Relaxed structures from a DFT study of Nb at the coincidence interface of Mo(110) with Ta-terminated WC-type TaN(0001)

They can include metastable forms and reference structures, such as a clean host or a free molecule. Learned potentials proposed many of the starting structures, and made any amorphous part.

A periodic cell (Mo89N42NbTa56), relaxed in r2SCAN with the first 43 atoms held:
188
Lattice="0 7.7175 0 -13.6428 0 0 -0.8689 -1.413 24.5561" pbc="T T T"
Mo -1.758 2.197 0.004
N -2.921 0.584 20.647
N -0.978 2.755 20.648
N -3.889 3.339 20.65
N -1.952 5.534 20.647
N -7.773 -1.166 20.66
N -10.701 -0.664 20.681
N -13.643 -0.034 20.654
N -5.828 1.098 20.654
N -8.746 1.564 20.668
N -11.68 2.104 20.679
N -6.8 3.826 20.656
N -9.723 4.302 20.677
N -12.662 4.89 20.669
N -4.857 6.083 20.653
Ta -3.247 -0.994 22.13
Ta -6.16 -0.54 22.134
Ta -9.056 -0.163 22.14
Ta -11.999 0.39 22.127
Ta -1.297 1.133 22.113
Ta -4.219 1.757 22.135
Ta -7.124 2.152 22.134
Ta -10.029 2.562 22.143
Ta -12.984 3.204 22.12
Ta -2.275 3.939 22.121
Ta -5.192 4.478 22.135
Ta -8.088 4.849 22.136
Ta -11.01 5.319 22.138
Ta -13.963 6.031 22.116
Mo -5.319 0.777 24.472
Mo -13.533 0.854 24.507
Mo -8.064 0.914 24.455
Mo -10.793 0.975 24.521
Mo -3.522 3.332 24.538
Mo -14.448 3.413 24.513
Mo -6.231 3.389 24.458
Mo -11.696 3.512 24.545
Mo -8.98 3.528 24.464
Mo -4.416 5.9 24.501
Mo -12.614 6.034 24.532
Mo -7.147 6.01 24.453
Mo -1.721 5.962 24.546
Mo -9.89 6.125 24.488
Mo -8.101 1.011 2.145
Mo -5.385 0.982 2.136
Mo -6.291 3.565 2.133
Mo -7.196 6.148 2.136
Mo -4.48 6.118 2.149
Mo -13.561 0.984 2.214
Mo -10.834 1.014 2.181
Mo -2.659 0.965 2.178
Mo -3.571 3.54 2.164
Mo -0.826 3.545 2.2
Mo -11.747 3.58 2.199
Mo -9.008 3.587 2.156
Mo -12.655 6.141 2.214
Mo -1.74 6.111 2.186
Mo -9.918 6.16 2.169
Mo -12.649 2.279 4.406
Mo -9.918 2.288 4.4
Mo -7.204 2.284 4.382
Mo -4.483 2.268 4.385
Mo -1.75 2.272 4.402
Mo -13.564 4.85 4.406
Mo -5.389 4.845 4.379
Mo -2.66 4.838 4.392
Mo -10.824 4.856 4.406
Mo -8.105 4.859 4.391
Mo -11.734 7.425 4.406
Mo -9.013 7.435 4.393
Mo -6.297 7.424 4.378
Mo -3.569 7.41 4.384
Mo -0.837 7.421 4.406
Mo -13.557 0.989 6.624
Mo -10.83 1.002 6.639
Mo -8.112 0.995 6.64
Mo -5.382 0.991 6.617
Mo -2.661 0.99 6.615
Mo -11.736 3.569 6.635
Mo -9.017 3.567 6.646
Mo -6.296 3.557 6.637
Mo -3.568 3.56 6.615
Mo -0.831 3.563 6.622
Mo -12.644 6.139 6.628
Mo -9.922 6.142 6.645
Mo -7.206 6.125 6.628
Mo -4.476 6.124 6.619
Mo -1.746 6.132 6.616
Mo -3.542 -0.325 8.841
Mo -0.837 -0.296 8.81
Mo -12.658 2.296 8.845
Mo -1.737 2.268 8.815
Mo -2.644 4.825 8.832
Mo -13.568 4.862 8.825
Mo -11.737 -0.272 8.861
Mo -9.031 -0.281 8.895
Nb -6.292 -0.314 8.884
Mo -9.921 2.297 8.887
Mo -7.208 2.282 8.897
Mo -4.474 2.255 8.85
Mo -8.106 4.845 8.9
Mo -5.377 4.809 8.865
Mo -10.827 4.868 8.873
Mo -2.664 0.928 11.031
Mo -3.564 3.466 11.034
Mo -12.648 6.197 11.041
Mo -5.351 0.884 11.118
Mo -13.568 1.001 11.065
Mo -8.101 1.004 11.141
Mo -10.843 1.108 11.094
Mo -6.267 3.481 11.126
Mo -9.021 3.62 11.134
Mo -0.84 3.551 11.084
Mo -11.742 3.663 11.058
Mo -4.461 6.016 11.07
Mo -7.188 6.09 11.146
Mo -1.749 6.105 11.067
Mo -9.933 6.232 11.121
Ta -6.17 -0.502 13.463
Ta -9.063 -0.13 13.459
Ta -11.992 0.366 13.459
Ta -1.299 1.099 13.476
Ta -4.225 1.771 13.46
Ta -7.136 2.192 13.464
Ta -10.031 2.582 13.454
Ta -12.982 3.165 13.47
Ta -2.278 3.916 13.477
Ta -5.198 4.505 13.461
Ta -8.096 4.885 13.46
Ta -11.007 5.316 13.452
Ta -13.964 5.987 13.474
Ta -3.254 6.717 13.468
N -10.7 -0.662 14.916
N -13.64 -0.054 14.928
N -2.926 0.582 14.946
N -5.831 1.112 14.943
N -8.748 1.579 14.935
N -11.678 2.095 14.912
N -0.977 2.74 14.941
N -3.894 3.343 14.947
N -6.802 3.842 14.942
N -9.723 4.312 14.925
N -12.658 4.871 14.916
N -1.954 5.526 14.945
N -4.862 6.092 14.944
N -7.775 6.569 14.94
Ta -12.009 0.478 16.349
Ta -11.035 5.434 16.349
Ta -6.164 -0.565 16.357
Ta -9.085 -0.065 16.354
Ta -1.292 1.081 16.355
Ta -4.217 1.658 16.357
Ta -7.137 2.175 16.356
Ta -10.06 2.681 16.351
Ta -12.983 3.248 16.352
Ta -2.268 3.852 16.358
Ta -5.19 4.408 16.357
Ta -8.111 4.912 16.355
Ta -13.959 6.023 16.353
Ta -3.243 6.617 16.357
N -10.708 -0.623 17.797
N -13.633 -0.04 17.794
N -2.915 0.549 17.796
N -5.836 1.086 17.799
N -8.759 1.593 17.8
N -11.683 2.139 17.796
N -0.965 2.732 17.795
N -3.889 3.307 17.798
N -6.809 3.827 17.799
N -9.734 4.34 17.798
N -12.658 4.906 17.795
N -1.94 5.503 17.796
N -4.862 6.058 17.798
N -7.784 6.568 17.799
Ta -3.242 -1.1 19.238
Ta -6.162 -0.572 19.241
Ta -9.085 -0.07 19.244
Ta -12.008 0.483 19.241
Ta -1.292 1.085 19.235
Ta -4.216 1.655 19.239
Ta -7.136 2.167 19.241
Ta -10.059 2.678 19.246
Ta -12.983 3.255 19.239
Ta -2.267 3.855 19.236
Ta -5.189 4.404 19.24
Ta -8.11 4.905 19.243
Ta -11.034 5.435 19.244
Ta -13.959 6.029 19.237

A periodic cell (Mo89N42NbTa56), relaxed in r2SCAN with the first 43 atoms held:
188
Lattice="0 7.7175 0 -13.6428 0 0 -0.8689 -1.413 24.5561" pbc="T T T"
Mo -1.758 2.197 0.004
N -2.921 0.584 20.647
N -0.978 2.755 20.648
N -3.889 3.339 20.65
N -1.952 5.534 20.647
N -7.773 -1.166 20.66
N -10.701 -0.664 20.681
N -13.643 -0.034 20.654
N -5.828 1.098 20.654
N -8.746 1.564 20.668
N -11.68 2.104 20.679
N -6.8 3.826 20.656
N -9.723 4.302 20.677
N -12.662 4.89 20.669
N -4.857 6.083 20.653
Ta -3.247 -0.994 22.13
Ta -6.16 -0.54 22.134
Ta -9.056 -0.163 22.14
Ta -11.999 0.39 22.127
Ta -1.297 1.133 22.113
Ta -4.219 1.757 22.135
Ta -7.124 2.152 22.134
Ta -10.029 2.562 22.143
Ta -12.984 3.204 22.12
Ta -2.275 3.939 22.121
Ta -5.192 4.478 22.135
Ta -8.088 4.849 22.136
Ta -11.01 5.319 22.138
Ta -13.963 6.031 22.116
Mo -5.319 0.777 24.472
Mo -13.533 0.854 24.507
Mo -8.064 0.914 24.455
Mo -10.793 0.975 24.521
Mo -3.522 3.332 24.538
Mo -14.448 3.413 24.513
Mo -6.231 3.389 24.458
Mo -11.696 3.512 24.545
Mo -8.98 3.528 24.464
Mo -4.416 5.9 24.501
Mo -12.614 6.034 24.532
Mo -7.147 6.01 24.453
Mo -1.721 5.962 24.546
Mo -9.89 6.125 24.488
Mo -8.102 1.01 2.144
Mo -5.385 0.981 2.138
Mo -6.29 3.564 2.131
Mo -7.196 6.148 2.135
Mo -4.48 6.118 2.15
Mo -13.561 0.983 2.214
Mo -10.833 1.014 2.181
Mo -2.657 0.964 2.176
Mo -3.571 3.539 2.165
Mo -0.825 3.544 2.2
Mo -11.746 3.579 2.199
Mo -9.006 3.586 2.158
Mo -12.655 6.141 2.214
Mo -1.741 6.11 2.187
Mo -9.919 6.16 2.168
Mo -12.647 2.276 4.406
Mo -9.917 2.285 4.402
Mo -7.201 2.282 4.386
Mo -4.48 2.266 4.38
Mo -1.749 2.269 4.401
Mo -13.564 4.848 4.407
Mo -5.39 4.846 4.378
Mo -2.659 4.837 4.391
Mo -10.823 4.854 4.405
Mo -8.108 4.858 4.386
Mo -11.734 7.423 4.406
Mo -9.011 7.433 4.394
Mo -6.3 7.424 4.379
Mo -3.572 7.408 4.389
Mo -0.836 7.419 4.407
Mo -13.556 0.988 6.624
Mo -10.827 0.996 6.642
Mo -8.111 0.989 6.644
Mo -5.388 0.979 6.63
Mo -2.658 0.988 6.614
Mo -6.301 3.546 6.623
Mo -11.735 3.568 6.636
Mo -9.014 3.564 6.646
Mo -3.568 3.552 6.613
Mo -0.827 3.557 6.617
Mo -12.643 6.134 6.628
Mo -9.922 6.144 6.643
Mo -7.206 6.134 6.638
Mo -4.474 6.134 6.608
Mo -1.746 6.133 6.617
Mo -3.559 -0.322 8.842
Mo -0.83 -0.296 8.81
Mo -12.655 2.295 8.845
Mo -1.734 2.259 8.817
Mo -2.628 4.821 8.83
Mo -13.572 4.857 8.823
Mo -11.741 -0.277 8.861
Mo -9.014 -0.285 8.896
Mo -6.302 -0.304 8.884
Mo -4.468 2.228 8.852
Mo -9.918 2.288 8.885
Mo -7.2 2.257 8.896
Nb -5.385 4.82 8.868
Mo -10.82 4.868 8.873
Mo -8.125 4.851 8.899
Mo -2.661 0.923 11.031
Mo -3.567 3.458 11.038
Mo -12.646 6.187 11.042
Mo -5.359 0.874 11.105
Mo -13.567 0.996 11.068
Mo -8.103 0.996 11.137
Mo -10.839 1.1 11.09
Mo -6.273 3.469 11.137
Mo -0.835 3.543 11.087
Mo -9.016 3.618 11.133
Mo -11.74 3.66 11.056
Mo -4.452 6.017 11.084
Mo -7.185 6.097 11.138
Mo -1.748 6.101 11.063
Mo -9.934 6.232 11.121
Ta -6.172 -0.503 13.463
Ta -9.063 -0.132 13.458
Ta -11.994 0.37 13.459
Ta -1.301 1.104 13.478
Ta -4.228 1.771 13.461
Ta -7.135 2.191 13.462
Ta -10.032 2.582 13.453
Ta -12.984 3.17 13.471
Ta -2.28 3.921 13.477
Ta -5.201 4.508 13.461
Ta -8.1 4.886 13.462
Ta -11.008 5.318 13.452
Ta -13.966 5.994 13.473
Ta -3.256 6.722 13.468
N -10.701 -0.661 14.916
N -13.641 -0.051 14.929
N -2.928 0.584 14.947
N -5.832 1.114 14.943
N -8.749 1.579 14.934
N -11.679 2.097 14.911
N -0.978 2.744 14.942
N -3.895 3.345 14.947
N -6.804 3.843 14.942
N -9.724 4.313 14.925
N -12.659 4.874 14.916
N -1.955 5.529 14.945
N -4.863 6.093 14.944
N -7.776 6.569 14.94
Ta -12.01 0.48 16.349
Ta -11.036 5.435 16.349
Ta -6.164 -0.564 16.357
Ta -9.086 -0.064 16.354
Ta -1.293 1.083 16.355
Ta -4.218 1.659 16.357
Ta -7.138 2.175 16.356
Ta -10.06 2.681 16.351
Ta -12.984 3.25 16.352
Ta -2.269 3.854 16.357
Ta -5.192 4.409 16.357
Ta -8.112 4.913 16.355
Ta -13.96 6.025 16.352
Ta -3.244 6.619 16.357
N -10.709 -0.622 17.797
N -13.633 -0.039 17.794
N -2.916 0.55 17.797
N -5.836 1.086 17.799
N -8.759 1.594 17.799
N -11.683 2.139 17.796
N -0.965 2.734 17.796
N -3.89 3.308 17.798
N -6.81 3.828 17.799
N -9.734 4.341 17.798
N -12.658 4.907 17.795
N -1.94 5.504 17.796
N -4.863 6.059 17.798
N -7.784 6.568 17.8
Ta -3.242 -1.1 19.238
Ta -6.162 -0.572 19.241
Ta -9.085 -0.07 19.244
Ta -12.009 0.483 19.241
Ta -1.292 1.086 19.235
Ta -4.216 1.656 19.239
Ta -7.136 2.167 19.241
Ta -10.06 2.678 19.245
Ta -12.983 3.255 19.239
Ta -2.267 3.855 19.236
Ta -5.189 4.404 19.24
Ta -8.111 4.905 19.243
Ta -11.035 5.435 19.244
Ta -13.959 6.03 19.237

A periodic cell (Mo89N42NbTa56), relaxed in r2SCAN with the first 43 atoms held:
188
Lattice="0 7.7175 0 -13.6428 0 0 -0.8689 -1.413 24.5561" pbc="T T T"
Mo -1.758 2.197 0.004
N -2.921 0.584 20.647
N -0.978 2.755 20.648
N -3.889 3.339 20.65
N -1.952 5.534 20.647
N -7.773 -1.166 20.66
N -10.701 -0.664 20.681
N -13.643 -0.034 20.654
N -5.828 1.098 20.654
N -8.746 1.564 20.668
N -11.68 2.104 20.679
N -6.8 3.826 20.656
N -9.723 4.302 20.677
N -12.662 4.89 20.669
N -4.857 6.083 20.653
Ta -3.247 -0.994 22.13
Ta -6.16 -0.54 22.134
Ta -9.056 -0.163 22.14
Ta -11.999 0.39 22.127
Ta -1.297 1.133 22.113
Ta -4.219 1.757 22.135
Ta -7.124 2.152 22.134
Ta -10.029 2.562 22.143
Ta -12.984 3.204 22.12
Ta -2.275 3.939 22.121
Ta -5.192 4.478 22.135
Ta -8.088 4.849 22.136
Ta -11.01 5.319 22.138
Ta -13.963 6.031 22.116
Mo -5.319 0.777 24.472
Mo -13.533 0.854 24.507
Mo -8.064 0.914 24.455
Mo -10.793 0.975 24.521
Mo -3.522 3.332 24.538
Mo -14.448 3.413 24.513
Mo -6.231 3.389 24.458
Mo -11.696 3.512 24.545
Mo -8.98 3.528 24.464
Mo -4.416 5.9 24.501
Mo -12.614 6.034 24.532
Mo -7.147 6.01 24.453
Mo -1.721 5.962 24.546
Mo -9.89 6.125 24.488
Mo -8.101 1.012 2.144
Mo -5.387 0.982 2.136
Mo -6.291 3.566 2.13
Mo -7.197 6.15 2.136
Mo -4.482 6.12 2.149
Mo -13.564 0.985 2.213
Mo -10.835 1.015 2.184
Mo -2.66 0.966 2.177
Mo -3.573 3.541 2.165
Mo -0.827 3.546 2.201
Mo -11.748 3.581 2.2
Mo -9.008 3.588 2.158
Mo -12.657 6.143 2.214
Mo -1.744 6.112 2.186
Mo -9.92 6.162 2.169
Mo -12.651 2.283 4.409
Mo -9.916 2.287 4.399
Mo -7.203 2.283 4.382
Mo -4.484 2.273 4.381
Mo -1.755 2.277 4.402
Mo -5.393 4.849 4.381
Mo -2.665 4.844 4.393
Mo -13.571 4.855 4.404
Mo -10.825 4.857 4.402
Mo -8.105 4.858 4.386
Mo -11.738 7.429 4.404
Mo -9.013 7.433 4.398
Mo -6.299 7.426 4.382
Mo -3.576 7.415 4.385
Mo -0.843 7.427 4.405
Mo -13.567 0.992 6.619
Mo -10.831 1.005 6.639
Mo -8.105 1 6.644
Mo -5.391 0.988 6.632
Mo -2.669 0.992 6.617
Mo -11.745 3.564 6.618
Mo -9.011 3.571 6.642
Mo -6.296 3.561 6.636
Mo -3.578 3.564 6.619
Mo -0.839 3.565 6.619
Mo -12.654 6.145 6.621
Mo -7.201 6.141 6.642
Mo -4.485 6.13 6.624
Mo -1.758 6.141 6.615
Mo -9.916 6.159 6.63
Mo -3.57 -0.319 8.842
Mo -0.844 -0.29 8.812
Mo -12.666 2.297 8.846
Mo -4.48 2.257 8.849
Mo -1.749 2.266 8.814
Mo -2.651 4.833 8.829
Mo -13.595 4.869 8.823
Mo -9.01 -0.266 8.897
Mo -6.293 -0.302 8.878
Mo -11.755 -0.247 8.861
Mo -9.911 2.289 8.888
Mo -7.196 2.276 8.894
Mo -5.394 4.832 8.863
Nb -10.833 4.882 8.876
Mo -8.086 4.859 8.898
Mo -2.675 0.937 11.031
Mo -3.577 3.479 11.029
Mo -12.653 6.207 11.05
Mo -5.365 0.891 11.097
Mo -13.578 1.012 11.066
Mo -8.093 1.011 11.136
Mo -10.844 1.119 11.096
Mo -6.266 3.489 11.124
Mo -9.012 3.629 11.137
Mo -0.851 3.558 11.085
Mo -11.758 3.674 11.079
Mo -4.471 6.029 11.058
Mo -7.182 6.108 11.132
Mo -1.763 6.116 11.071
Mo -9.931 6.254 11.133
Ta -6.165 -0.501 13.46
Ta -9.057 -0.131 13.456
Ta -11.987 0.363 13.457
Ta -1.298 1.09 13.476
Ta -4.222 1.767 13.46
Ta -7.13 2.194 13.462
Ta -10.025 2.582 13.455
Ta -12.976 3.156 13.47
Ta -2.274 3.907 13.477
Ta -5.194 4.507 13.459
Ta -8.092 4.887 13.462
Ta -11.003 5.316 13.454
Ta -13.961 5.979 13.474
Ta -3.251 6.71 13.468
N -10.697 -0.664 14.916
N -13.637 -0.059 14.927
N -2.925 0.578 14.945
N -5.828 1.111 14.942
N -8.744 1.579 14.935
N -11.674 2.092 14.912
N -0.975 2.735 14.94
N -3.892 3.341 14.946
N -6.799 3.842 14.942
N -9.719 4.312 14.925
N -12.655 4.867 14.916
N -1.951 5.521 14.944
N -4.86 6.091 14.944
N -7.772 6.568 14.939
Ta -12.007 0.476 16.349
Ta -11.032 5.432 16.349
Ta -6.161 -0.566 16.356
Ta -9.083 -0.066 16.353
Ta -1.29 1.078 16.354
Ta -4.215 1.656 16.356
Ta -7.134 2.174 16.356
Ta -10.057 2.679 16.351
Ta -12.982 3.246 16.351
Ta -2.266 3.849 16.357
Ta -5.188 4.407 16.356
Ta -8.108 4.912 16.355
Ta -13.957 6.02 16.352
Ta -3.241 6.615 16.357
N -10.706 -0.624 17.797
N -13.631 -0.042 17.794
N -2.914 0.548 17.796
N -5.834 1.085 17.799
N -8.757 1.592 17.799
N -11.681 2.137 17.796
N -0.964 2.731 17.795
N -3.888 3.306 17.797
N -6.808 3.826 17.799
N -9.732 4.339 17.799
N -12.656 4.905 17.795
N -1.939 5.501 17.796
N -4.861 6.057 17.798
N -7.782 6.567 17.799
Ta -3.241 -1.101 19.238
Ta -6.161 -0.572 19.241
Ta -9.084 -0.071 19.244
Ta -12.008 0.482 19.241
Ta -1.291 1.084 19.235
Ta -4.215 1.655 19.239
Ta -7.135 2.167 19.241
Ta -10.059 2.677 19.246
Ta -12.982 3.254 19.239
Ta -2.266 3.854 19.236
Ta -5.188 4.403 19.24
Ta -8.109 4.905 19.243
Ta -11.034 5.434 19.244
Ta -13.958 6.028 19.237

A periodic cell (Mo89N42NbTa56), relaxed in r2SCAN with the first 43 atoms held:
188
Lattice="0 7.7175 0 -13.6428 0 0 -0.8689 -1.413 24.5561" pbc="T T T"
Mo -1.758 2.197 0.004
N -2.921 0.584 20.647
N -0.978 2.755 20.648
N -3.889 3.339 20.65
N -1.952 5.534 20.647
N -7.773 -1.166 20.66
N -10.701 -0.664 20.681
N -13.643 -0.034 20.654
N -5.828 1.098 20.654
N -8.746 1.564 20.668
N -11.68 2.104 20.679
N -6.8 3.826 20.656
N -9.723 4.302 20.677
N -12.662 4.89 20.669
N -4.857 6.083 20.653
Ta -3.247 -0.994 22.13
Ta -6.16 -0.54 22.134
Ta -9.056 -0.163 22.14
Ta -11.999 0.39 22.127
Ta -1.297 1.133 22.113
Ta -4.219 1.757 22.135
Ta -7.124 2.152 22.134
Ta -10.029 2.562 22.143
Ta -12.984 3.204 22.12
Ta -2.275 3.939 22.121
Ta -5.192 4.478 22.135
Ta -8.088 4.849 22.136
Ta -11.01 5.319 22.138
Ta -13.963 6.031 22.116
Mo -5.319 0.777 24.472
Mo -13.533 0.854 24.507
Mo -8.064 0.914 24.455
Mo -10.793 0.975 24.521
Mo -3.522 3.332 24.538
Mo -14.448 3.413 24.513
Mo -6.231 3.389 24.458
Mo -11.696 3.512 24.545
Mo -8.98 3.528 24.464
Mo -4.416 5.9 24.501
Mo -12.614 6.034 24.532
Mo -7.147 6.01 24.453
Mo -1.721 5.962 24.546
Mo -9.89 6.125 24.488
Mo -8.1 1.009 2.146
Mo -5.385 0.98 2.137
Mo -6.291 3.564 2.131
Mo -7.196 6.147 2.134
Mo -13.559 0.983 2.213
Mo -10.833 1.012 2.181
Mo -2.657 0.963 2.177
Mo -3.571 3.539 2.166
Mo -0.827 3.544 2.201
Mo -11.746 3.578 2.199
Mo -9.008 3.585 2.157
Mo -12.654 6.14 2.214
Mo -4.48 6.117 2.151
Mo -1.739 6.11 2.186
Mo -9.918 6.16 2.168
Mo -12.647 2.275 4.406
Mo -9.916 2.283 4.401
Mo -7.203 2.281 4.381
Mo -4.482 2.268 4.379
Mo -1.747 2.268 4.399
Mo -13.563 4.846 4.407
Mo -5.393 4.846 4.379
Mo -2.662 4.836 4.397
Mo -10.823 4.852 4.404
Mo -8.106 4.857 4.387
Mo -11.731 7.421 4.405
Mo -9.01 7.43 4.396
Mo -6.296 7.423 4.384
Mo -3.57 7.407 4.385
Mo -0.836 7.416 4.405
Mo -13.552 0.983 6.619
Mo -10.826 0.997 6.643
Mo -8.108 0.986 6.645
Mo -5.394 0.968 6.617
Mo -2.657 0.98 6.612
Mo -11.733 3.564 6.635
Mo -9.014 3.566 6.644
Mo -6.3 3.556 6.634
Mo -3.566 3.562 6.602
Mo -0.828 3.559 6.619
Mo -12.642 6.134 6.627
Mo -9.919 6.139 6.646
Mo -7.205 6.128 6.642
Mo -4.481 6.122 6.622
Mo -1.743 6.132 6.616
Mo -3.553 -0.349 8.842
Mo -0.827 -0.303 8.812
Mo -12.659 2.292 8.844
Mo -1.718 2.256 8.815
Mo -2.645 4.825 8.831
Mo -13.565 4.859 8.823
Mo -11.737 -0.276 8.861
Mo -9.011 -0.293 8.895
Mo -6.295 -0.328 8.884
Nb -4.475 2.238 8.852
Mo -9.91 2.29 8.885
Mo -7.218 2.263 8.895
Mo -8.107 4.847 8.901
Mo -5.395 4.831 8.868
Mo -10.824 4.864 8.872
Mo -2.665 0.917 11.035
Mo -12.646 6.184 11.044
Mo -5.364 0.861 11.115
Mo -13.561 0.991 11.072
Mo -8.098 0.995 11.136
Mo -10.837 1.098 11.087
Mo -6.271 3.477 11.129
Mo -3.556 3.459 11.051
Mo -0.834 3.542 11.085
Mo -9.018 3.618 11.134
Mo -11.738 3.652 11.054
Mo -4.462 6.009 11.069
Mo -7.186 6.09 11.135
Mo -1.746 6.099 11.065
Mo -9.93 6.226 11.118
Ta -6.171 -0.503 13.461
Ta -9.063 -0.132 13.457
Ta -11.995 0.373 13.46
Ta -1.303 1.107 13.477
Ta -4.228 1.774 13.461
Ta -7.136 2.191 13.463
Ta -10.033 2.581 13.453
Ta -12.985 3.174 13.471
Ta -2.28 3.925 13.478
Ta -5.202 4.506 13.461
Ta -8.099 4.884 13.461
Ta -11.009 5.32 13.452
Ta -13.966 5.997 13.474
Ta -3.258 6.72 13.467
N -10.702 -0.66 14.915
N -13.642 -0.048 14.93
N -2.928 0.585 14.946
N -5.833 1.113 14.943
N -8.75 1.579 14.934
N -11.68 2.098 14.912
N -0.979 2.745 14.942
N -3.895 3.346 14.947
N -6.804 3.842 14.942
N -9.725 4.313 14.924
N -12.659 4.876 14.917
N -1.955 5.53 14.946
N -4.863 6.094 14.944
N -7.777 6.569 14.939
Ta -12.01 0.481 16.349
Ta -11.036 5.436 16.349
Ta -6.165 -0.564 16.356
Ta -9.086 -0.064 16.353
Ta -1.294 1.084 16.355
Ta -4.218 1.659 16.357
Ta -7.138 2.175 16.356
Ta -10.061 2.682 16.351
Ta -12.984 3.251 16.352
Ta -2.269 3.855 16.358
Ta -5.192 4.41 16.357
Ta -8.112 4.913 16.355
Ta -13.96 6.026 16.353
Ta -3.244 6.62 16.357
N -10.709 -0.622 17.797
N -13.634 -0.039 17.794
N -2.916 0.551 17.797
N -5.837 1.086 17.799
N -8.76 1.594 17.799
N -11.683 2.14 17.796
N -0.966 2.734 17.796
N -3.89 3.308 17.798
N -6.81 3.828 17.799
N -9.735 4.341 17.798
N -12.658 4.908 17.795
N -1.941 5.504 17.796
N -4.863 6.059 17.798
N -7.785 6.569 17.799
Ta -3.242 -1.099 19.238
Ta -6.163 -0.571 19.241
Ta -9.085 -0.07 19.244
Ta -12.009 0.483 19.241
Ta -1.292 1.086 19.235
Ta -4.216 1.656 19.239
Ta -7.136 2.167 19.241
Ta -10.06 2.679 19.245
Ta -12.983 3.255 19.239
Ta -2.268 3.855 19.236
Ta -5.189 4.404 19.24
Ta -8.111 4.906 19.243
Ta -11.035 5.435 19.244
Ta -13.959 6.03 19.237
